Relaxed structures from a DFT study of HF adsorbed on α-cristobalite SiO2(101) with 2.4 OSiMe3 and 2.4 OH per nm²

They can include metastable forms and reference structures, such as a clean host or a free molecule. Learned potentials proposed many of the starting structures, and made any amorphous part.

A slab (C12FH49O64Si36), relaxed in r2SCAN+rVV10 with the first 40 atoms held:
162
Lattice="12.8567 0 0 -2.0524 12.6918 0 0 0 29" pbc="T T F"
H 7.08 2.814 5
H 3.353 5.987 5
H -0.375 9.16 5
H 8.755 12.333 5
H 1.73 0.184 5.474
H 10.859 3.357 5.474
H 7.132 6.53 5.474
H 3.405 9.703 5.474
O 5.86 1.102 6.332
O 2.133 4.275 6.332
O 11.262 7.448 6.332
O 7.535 10.621 6.332
Si 6.589 2.542 6.355
Si 2.862 5.715 6.355
Si -0.866 8.888 6.355
Si 8.264 12.061 6.355
Si 2.254 0.294 6.843
O 9.267 0.518 6.773
Si 11.383 3.467 6.843
O 5.539 3.691 6.773
Si 7.656 6.64 6.843
O 1.812 6.864 6.773
Si 3.929 9.813 6.843
O 10.941 10.037 6.773
O 0 2.816 6.898
O 9.129 5.989 6.898
O 5.402 9.162 6.898
O 1.675 12.335 6.898
Si 5.232 0.017 7.345
O 2.383 1.84 7.29
Si 1.505 3.19 7.345
O 11.512 5.013 7.29
Si 10.634 6.363 7.345
O 7.785 8.186 7.29
Si 6.907 9.536 7.345
O 4.058 11.358 7.29
O 7.806 2.577 7.414
O 4.078 5.75 7.414
O 0.351 8.923 7.414
O 9.48 12.096 7.414
Si 9.104 1.719 7.831
Si 5.378 4.892 7.848
Si 1.648 8.069 7.838
O 10.406 2.675 7.868
O 6.682 5.846 7.866
O 2.958 9.016 7.865
Si 10.778 11.235 7.854
O -0.774 12.19 7.864
O 5.282 0.642 8.833
O 10.672 7.008 8.825
O 6.939 10.156 8.844
O 1.508 3.796 8.852
O 8.886 1.087 9.293
O 5.201 4.3 9.34
O 1.426 7.491 9.323
O 10.587 10.633 9.34
O 9.529 5.155 10.25
O 2.055 11.464 10.236
Si 4.798 0.232 10.317
O 0.395 1.952 10.34
Si 10.215 6.623 10.32
O 5.831 8.28 10.279
Si 6.48 9.76 10.341
Si 1.068 3.417 10.366
O 11.072 0.534 10.712
Si 9.591 1.156 10.738
O 3.609 6.944 10.694
O 3.705 1.296 10.838
O 7.348 3.786 10.836
Si 5.835 4.36 10.825
Si 2.122 7.563 10.775
O -0.128 10.082 10.81
Si -1.621 10.701 10.824
O -0.005 4.481 10.941
O 9.118 7.673 10.859
O 5.375 10.802 10.895
O 9.718 2.699 11.216
Si 8.878 4.068 11.24
O 6.048 0.271 11.336
Si 12.528 0.894 11.336
O 2.354 3.474 11.344
O 11.479 6.661 11.313
Si 5.077 7.263 11.286
O 2.229 9.078 11.339
Si 1.37 10.451 11.302
O -1.502 12.227 11.344
O 5.906 5.879 11.383
O 7.723 9.819 11.366
O 8.663 0.328 11.752
Si 3.589 2.557 11.843
O 4.94 3.45 11.803
O 1.235 6.682 11.78
O 10.309 9.839 11.827
Si 5.274 12.112 11.844
Si -0.119 5.804 11.866
Si 8.974 8.93 11.875
O 9.049 4.554 12.801
O 5.02 7.854 12.796
O 1.419 11.073 12.799
O 12.461 1.419 12.853
H 4.632 8.723 12.935
H 1.043 11.947 12.944
H 8.56 5.309 13.146
H 11.824 2.075 13.176
O 3.353 2.004 13.333
O -0.342 5.464 13.419
O 8.72 8.38 13.357
O 5.117 11.697 13.389
H 0.017 8.556 13.498
H 7.67 2.125 13.668
H 10.056 3.644 13.697
H 11.177 8.263 13.875
H 5.973 1.742 13.974
F 10.612 3.014 14.149
H 3.862 4.954 14.204
H 6.946 6.019 14.239
H 9.877 0.262 14.274
C -0.667 8.186 14.267
H 6.345 9.856 14.336
C 6.981 1.679 14.39
H 0.873 3.607 14.389
H 2.248 6.833 14.517
H 5.217 3.955 14.729
Si -0.183 6.455 14.755
Si 5.431 12.612 14.757
Si 3.133 2.659 14.853
C 4.174 4.205 14.936
Si 8.07 8.139 14.859
C 7.634 6.331 15.033
H 0.79 1.991 15.077
C 1.322 2.943 15.129
H 8.489 5.654 15.078
H -0.583 8.868 15.117
C 6.513 9.12 15.122
C 7.254 12.605 15.138
H 5.642 8.466 15.156
H 7.018 2.293 15.294
C 1.584 6.529 15.33
H 7.634 11.625 15.425
H 1.942 5.581 15.726
H 10.542 5.702 15.78
H 3.371 11.756 15.799
H 3.268 0.435 15.925
H 4.128 4.671 15.923
H 9.515 0.608 15.956
H 7.087 6.193 15.97
H 9.61 9.701 15.986
H 4.8 1.297 16.099
C 3.718 1.415 16.103
H 1.152 3.369 16.122
C 11.595 5.694 16.065
H 1.671 7.278 16.122
H 10.218 8.053 16.136
C 9.315 8.659 16.14
H 6.577 9.652 16.072
C 4.412 11.847 16.111
H 11.881 4.65 16.211
H 4.772 10.847 16.353
H 11.689 6.214 17.021
H 4.44 12.445 17.025
H 3.42 1.732 17.106
H 8.864 8.586 17.133

A slab (C12FH49O64Si36), relaxed in r2SCAN+rVV10 with the first 40 atoms held:
162
Lattice="12.8567 0 0 -2.0524 12.6918 0 0 0 29" pbc="T T F"
H 7.08 2.814 5
H 3.353 5.987 5
H -0.375 9.16 5
H 8.755 12.333 5
H 1.73 0.184 5.474
H 10.859 3.357 5.474
H 7.132 6.53 5.474
H 3.405 9.703 5.474
O 5.86 1.102 6.332
O 2.133 4.275 6.332
O 11.262 7.448 6.332
O 7.535 10.621 6.332
Si 6.589 2.542 6.355
Si 2.862 5.715 6.355
Si -0.866 8.888 6.355
Si 8.264 12.061 6.355
Si 2.254 0.294 6.843
O 9.267 0.518 6.773
Si 11.383 3.467 6.843
O 5.539 3.691 6.773
Si 7.656 6.64 6.843
O 1.812 6.864 6.773
Si 3.929 9.813 6.843
O 10.941 10.037 6.773
O 0 2.816 6.898
O 9.129 5.989 6.898
O 5.402 9.162 6.898
O 1.675 12.335 6.898
Si 5.232 0.017 7.345
O 2.383 1.84 7.29
Si 1.505 3.19 7.345
O 11.512 5.013 7.29
Si 10.634 6.363 7.345
O 7.785 8.186 7.29
Si 6.907 9.536 7.345
O 4.058 11.358 7.29
O 7.806 2.577 7.414
O 4.078 5.75 7.414
O 0.351 8.923 7.414
O 9.48 12.096 7.414
Si 9.103 1.723 7.833
Si 5.377 4.891 7.849
Si 1.648 8.066 7.835
O 10.411 2.671 7.866
O 6.681 5.846 7.865
O 2.953 9.019 7.868
Si 10.779 11.236 7.855
O -0.773 12.191 7.865
O 5.281 0.647 8.829
O 1.532 3.808 8.846
O 10.68 7.006 8.825
O 6.915 10.138 8.853
O 8.873 1.126 9.307
O 5.184 4.293 9.335
O 1.427 7.454 9.308
O 10.605 10.649 9.352
O 9.514 5.138 10.213
Si 4.798 0.264 10.314
O 0.424 1.942 10.295
Si 1.081 3.417 10.349
Si 10.196 6.602 10.31
O 5.772 8.301 10.328
O 2.041 11.497 10.259
Si 6.45 9.764 10.36
O 11.061 0.581 10.681
O 3.595 6.897 10.731
Si 9.578 1.206 10.752
O 3.701 1.327 10.822
O 7.34 3.756 10.792
Si 5.844 4.362 10.811
Si 2.113 7.52 10.763
O 9.105 7.665 10.836
O -0.018 4.462 10.912
O -0.138 10.13 10.888
Si -1.649 10.714 10.855
O 5.374 10.841 10.908
O 6.041 0.303 11.336
Si 12.516 0.926 11.299
O 9.707 2.732 11.279
Si 8.849 4.101 11.265
O 5.939 5.885 11.346
O 11.452 6.632 11.32
Si 5.06 7.246 11.332
O 2.224 9.057 11.271
Si 1.391 10.432 11.28
O 2.338 3.479 11.362
O 7.709 9.81 11.37
O -1.564 12.236 11.399
O 8.666 0.355 11.759
Si 3.591 2.577 11.845
O 4.932 3.479 11.807
O 1.199 6.677 11.777
O 10.289 9.822 11.83
Si -0.142 5.775 11.853
Si 8.953 8.906 11.869
Si 5.271 12.151 11.852
O 12.424 1.533 12.798
O 8.932 4.687 12.774
O 1.568 10.966 12.83
H 12.057 2.415 12.916
O 5.013 7.772 12.853
H 8.42 5.472 12.989
H 1.335 11.874 13.055
H 4.371 8.425 13.175
O 3.367 1.992 13.327
O 8.711 8.337 13.345
O -0.338 5.364 13.393
O 5.088 11.795 13.406
H 7.626 2.252 13.643
H -0.043 8.438 13.564
H 2.611 10.036 13.708
H 11.102 8.145 13.88
H 5.968 1.808 14.041
F 3.159 9.388 14.14
H 6.26 9.786 14.129
H 6.682 6.119 14.156
H 9.871 0.836 14.338
H 3.78 4.936 14.263
C -0.755 8.057 14.302
C 6.998 1.777 14.402
H 0.874 3.544 14.432
H 7.829 11.795 14.637
Si 7.566 0.03 14.732
H 2.141 6.771 14.712
H 5.172 3.983 14.772
Si -0.286 6.317 14.769
Si 7.985 8.124 14.823
C 9.423 0.045 14.942
Si 3.134 2.608 14.862
H 0.796 1.884 15.023
C 4.119 4.184 14.981
H 8.166 5.616 15.014
C 7.377 6.368 14.964
C 1.314 2.838 15.138
C 6.564 9.294 15.051
H -0.697 8.715 15.172
H 7.062 2.393 15.303
H 5.686 8.772 15.437
C 1.437 6.399 15.46
H 10.396 5.44 15.553
H 1.8 5.443 15.831
H 6.84 10.065 15.77
H 3.313 0.358 15.879
H 6.803 6.284 15.892
H 9.698 0.227 15.985
H 4.053 4.63 15.976
C 11.409 5.48 15.957
H 9.639 9.498 16.035
H 3.583 11.799 15.963
H 4.827 1.248 16.076
C 3.743 1.343 16.079
H 11.738 4.451 16.117
H 1.127 3.206 16.151
H 10.072 7.791 16.166
C 9.237 8.488 16.152
C 4.633 11.984 16.196
H 1.452 7.11 16.292
H 5.068 11.031 16.492
H 11.374 5.976 16.929
H 3.438 1.628 17.09
H 8.742 8.441 17.127
H 4.674 12.657 17.056

A slab (C12FH49O64Si36), relaxed in r2SCAN+rVV10 with the first 40 atoms held:
162
Lattice="12.8567 0 0 -2.0524 12.6918 0 0 0 29" pbc="T T F"
H 7.08 2.814 5
H 3.353 5.987 5
H -0.375 9.16 5
H 8.755 12.333 5
H 1.73 0.184 5.474
H 10.859 3.357 5.474
H 7.132 6.53 5.474
H 3.405 9.703 5.474
O 5.86 1.102 6.332
O 2.133 4.275 6.332
O 11.262 7.448 6.332
O 7.535 10.621 6.332
Si 6.589 2.542 6.355
Si 2.862 5.715 6.355
Si -0.866 8.888 6.355
Si 8.264 12.061 6.355
Si 2.254 0.294 6.843
O 9.267 0.518 6.773
Si 11.383 3.467 6.843
O 5.539 3.691 6.773
Si 7.656 6.64 6.843
O 1.812 6.864 6.773
Si 3.929 9.813 6.843
O 10.941 10.037 6.773
O 0 2.816 6.898
O 9.129 5.989 6.898
O 5.402 9.162 6.898
O 1.675 12.335 6.898
Si 5.232 0.017 7.345
O 2.383 1.84 7.29
Si 1.505 3.19 7.345
O 11.512 5.013 7.29
Si 10.634 6.363 7.345
O 7.785 8.186 7.29
Si 6.907 9.536 7.345
O 4.058 11.358 7.29
O 7.806 2.577 7.414
O 4.078 5.75 7.414
O 0.351 8.923 7.414
O 9.48 12.096 7.414
Si 9.103 1.723 7.833
Si 5.377 4.891 7.848
Si 1.649 8.066 7.835
O 10.411 2.671 7.866
O 6.681 5.846 7.865
O 2.953 9.02 7.867
Si 10.779 11.235 7.855
O -0.773 12.191 7.865
O 5.282 0.647 8.83
O 1.527 3.806 8.848
O 10.679 7.009 8.824
O 6.918 10.139 8.852
O 8.875 1.125 9.307
O 5.183 4.292 9.334
O 1.43 7.453 9.307
O 10.605 10.648 9.352
O 9.525 5.134 10.214
Si 4.804 0.259 10.316
O 0.43 1.94 10.305
Si 10.201 6.601 10.31
O 5.783 8.296 10.325
O 2.045 11.493 10.254
Si 1.085 3.416 10.354
Si 6.457 9.762 10.358
O 11.064 0.579 10.68
O 3.604 6.898 10.726
Si 9.581 1.204 10.751
O 3.706 1.319 10.831
O 7.347 3.753 10.779
Si 5.85 4.357 10.806
Si 2.121 7.519 10.76
O 9.108 7.659 10.843
O -0.012 4.456 10.93
O -0.135 10.127 10.882
Si -1.646 10.711 10.854
O 5.378 10.835 10.906
O 6.046 0.295 11.338
Si 12.519 0.921 11.302
O 9.71 2.728 11.28
Si 8.853 4.098 11.262
O 5.946 5.88 11.344
O 11.462 6.635 11.314
Si 5.069 7.242 11.328
O 2.229 9.055 11.268
Si 1.395 10.429 11.275
O 2.35 3.479 11.358
O 7.716 9.81 11.366
O -1.561 12.232 11.4
O 8.671 0.35 11.758
Si 3.599 2.575 11.846
O 4.944 3.472 11.803
O 1.21 6.673 11.773
O 10.294 9.816 11.83
Si -0.135 5.779 11.857
Si 8.956 8.904 11.871
Si 5.278 12.143 11.853
O 12.422 1.522 12.805
O 8.925 4.683 12.771
O 5.022 7.767 12.849
O 1.568 10.964 12.825
H 12.048 2.399 12.926
H 8.426 5.478 12.979
H 1.324 11.869 13.052
H 4.386 8.427 13.167
O 3.374 2.002 13.333
O 8.704 8.34 13.346
O -0.336 5.395 13.404
O 5.099 11.777 13.405
H -0.011 8.474 13.51
H 7.643 2.229 13.672
H 2.61 10.032 13.705
H 11.14 8.194 13.865
H 5.968 1.799 14.015
F 3.159 9.384 14.135
H 3.822 4.961 14.218
H 6.299 9.83 14.204
H 9.873 0.604 14.26
H 6.743 6.096 14.253
C -0.71 8.109 14.269
C 6.986 1.757 14.408
H 0.891 3.592 14.406
H 2.193 6.788 14.625
Si 7.529 0.005 14.75
H 5.201 3.995 14.741
Si -0.239 6.375 14.759
Si 8.016 8.133 14.843
Si 3.147 2.649 14.857
C 4.151 4.215 14.947
C 9.372 0.023 15.037
H 0.806 1.942 15.023
H 8.28 5.627 15.03
C 7.472 6.36 15.025
H 7.763 11.719 15.044
C 1.328 2.896 15.124
H -0.632 8.783 15.126
C 6.539 9.233 15.083
H 7.028 2.369 15.313
H 5.651 8.645 15.321
C 1.502 6.454 15.403
H 10.456 5.545 15.631
H 1.858 5.504 15.797
H 3.296 0.424 15.933
H 4.093 4.677 15.935
H 6.724 9.914 15.915
H 3.484 11.831 15.918
H 9.597 0.495 15.998
C 11.483 5.581 15.999
H 6.949 6.265 15.981
H 9.64 9.601 15.985
H 4.822 1.298 16.107
C 3.74 1.408 16.106
H 1.14 3.28 16.13
H 10.146 7.918 16.141
C 9.282 8.579 16.134
H 11.804 4.552 16.178
H 1.55 7.192 16.208
C 4.54 11.942 16.168
H 4.916 10.949 16.41
H 11.486 6.104 16.958
H 3.436 1.726 17.107
H 8.815 8.533 17.122
H 4.609 12.563 17.065

A slab (C12H48O64Si36), relaxed in r2SCAN+rVV10 with the first 40 atoms held:
160
Lattice="12.8567 0 0 -2.0524 12.6918 0 0 0 29" pbc="T T F"
H 7.08 2.814 5
H 3.353 5.987 5
H -0.375 9.16 5
H 8.755 12.333 5
H 1.73 0.184 5.474
H 10.859 3.357 5.474
H 7.132 6.53 5.474
H 3.405 9.703 5.474
O 5.86 1.102 6.332
O 2.133 4.275 6.332
O 11.262 7.448 6.332
O 7.535 10.621 6.332
Si 6.589 2.542 6.355
Si 2.862 5.715 6.355
Si -0.866 8.888 6.355
Si 8.264 12.061 6.355
Si 2.254 0.294 6.843
O 9.267 0.518 6.773
Si 11.383 3.467 6.843
O 5.539 3.691 6.773
Si 7.656 6.64 6.843
O 1.812 6.864 6.773
Si 3.929 9.813 6.843
O 10.941 10.037 6.773
O 0 2.816 6.898
O 9.129 5.989 6.898
O 5.402 9.162 6.898
O 1.675 12.335 6.898
Si 5.232 0.017 7.345
O 2.383 1.84 7.29
Si 1.505 3.19 7.345
O 11.512 5.013 7.29
Si 10.634 6.363 7.345
O 7.785 8.186 7.29
Si 6.907 9.536 7.345
O 4.058 11.358 7.29
O 7.806 2.577 7.414
O 4.078 5.75 7.414
O 0.351 8.923 7.414
O 9.48 12.096 7.414
Si 9.104 1.722 7.834
Si 5.377 4.891 7.847
Si 1.649 8.069 7.839
O 10.411 2.671 7.866
O 6.681 5.845 7.866
O 2.957 9.015 7.865
Si 10.778 11.235 7.854
O -0.774 12.19 7.865
O 5.28 0.633 8.837
O 10.677 7 8.828
O 6.935 10.15 8.847
O 1.522 3.801 8.85
O 8.881 1.123 9.309
O 5.18 4.295 9.334
O 1.43 7.486 9.324
O 10.586 10.639 9.344
O 9.604 5.067 10.213
O 2.116 11.406 10.238
Si 4.837 0.185 10.322
O 0.486 1.885 10.298
Si 10.246 6.549 10.316
O 5.872 8.225 10.258
Si 6.506 9.71 10.341
Si 1.121 3.37 10.357
O 11.093 0.575 10.654
O 7.372 3.765 10.734
O 3.63 6.933 10.675
Si 9.597 1.162 10.751
Si 5.861 4.323 10.8
Si 2.134 7.525 10.774
O -0.113 10.094 10.79
Si -1.622 10.667 10.829
O 3.731 1.217 10.882
O 9.135 7.566 10.895
O 5.397 10.722 10.943
O 0.019 4.377 10.983
O 6.107 0.231 11.313
Si 12.549 0.881 11.292
O 9.685 2.672 11.33
O 2.411 3.429 11.326
Si 8.873 4.066 11.257
O 11.528 6.595 11.29
Si 5.101 7.226 11.274
O 7.768 9.754 11.343
Si 1.387 10.422 11.303
O 5.912 5.833 11.388
O 2.208 9.029 11.374
O -1.554 12.18 11.405
O 8.723 0.244 11.736
Si 3.637 2.511 11.847
O 4.996 3.384 11.782
O 1.275 6.594 11.76
O 10.342 9.747 11.809
Si 5.315 12.063 11.849
Si -0.088 5.733 11.864
Si 8.998 8.851 11.875
O 12.45 1.486 12.794
O 8.914 4.678 12.758
O 5.049 7.832 12.779
O 1.427 11.06 12.795
H 12.074 2.364 12.907
H 8.459 5.508 12.924
H 4.667 8.707 12.905
H 1.076 11.947 12.923
O 3.392 1.992 13.349
O -0.308 5.396 13.42
O 8.728 8.33 13.364
H 0.004 8.479 13.45
O 5.141 11.695 13.404
H 7.661 2.14 13.626
H 11.168 8.195 13.854
H 5.975 1.734 13.953
H 3.858 4.962 14.164
C -0.671 8.125 14.234
H 9.895 0.347 14.268
H 6.403 9.882 14.319
C 6.986 1.692 14.361
H 0.924 3.609 14.403
H 6.838 6.055 14.362
H 2.244 6.808 14.558
H 5.238 3.996 14.685
Si -0.187 6.405 14.75
Si 5.455 12.636 14.751
Si 3.181 2.668 14.859
C 4.194 4.231 14.905
Si 8.08 8.125 14.876
H 0.842 1.969 15.045
H 8.422 5.625 15.048
C 1.363 2.925 15.13
C 7.599 6.339 15.096
H -0.576 8.822 15.07
C 6.549 9.153 15.116
C 7.281 12.655 15.124
H 5.66 8.522 15.155
H 7.022 2.322 15.253
C 1.568 6.498 15.359
H 7.683 11.674 15.377
H 10.53 5.604 15.701
H 1.932 5.557 15.766
H 3.415 11.779 15.832
H 4.157 4.715 15.883
H 3.338 0.468 15.976
H 9.529 0.631 15.968
C 11.567 5.643 16.038
H 9.665 9.682 15.954
H 4.863 1.346 16.127
C 3.78 1.455 16.132
H 1.176 3.324 16.13
H 7.131 6.229 16.08
H 1.63 7.251 16.149
H 10.232 8.022 16.139
C 9.345 8.652 16.134
H 6.619 9.699 16.059
C 4.46 11.883 16.129
H 11.888 4.616 16.233
H 4.83 10.889 16.378
H 11.599 6.19 16.983
H 4.494 12.493 17.035
H 3.483 1.792 17.128
H 8.9 8.613 17.133
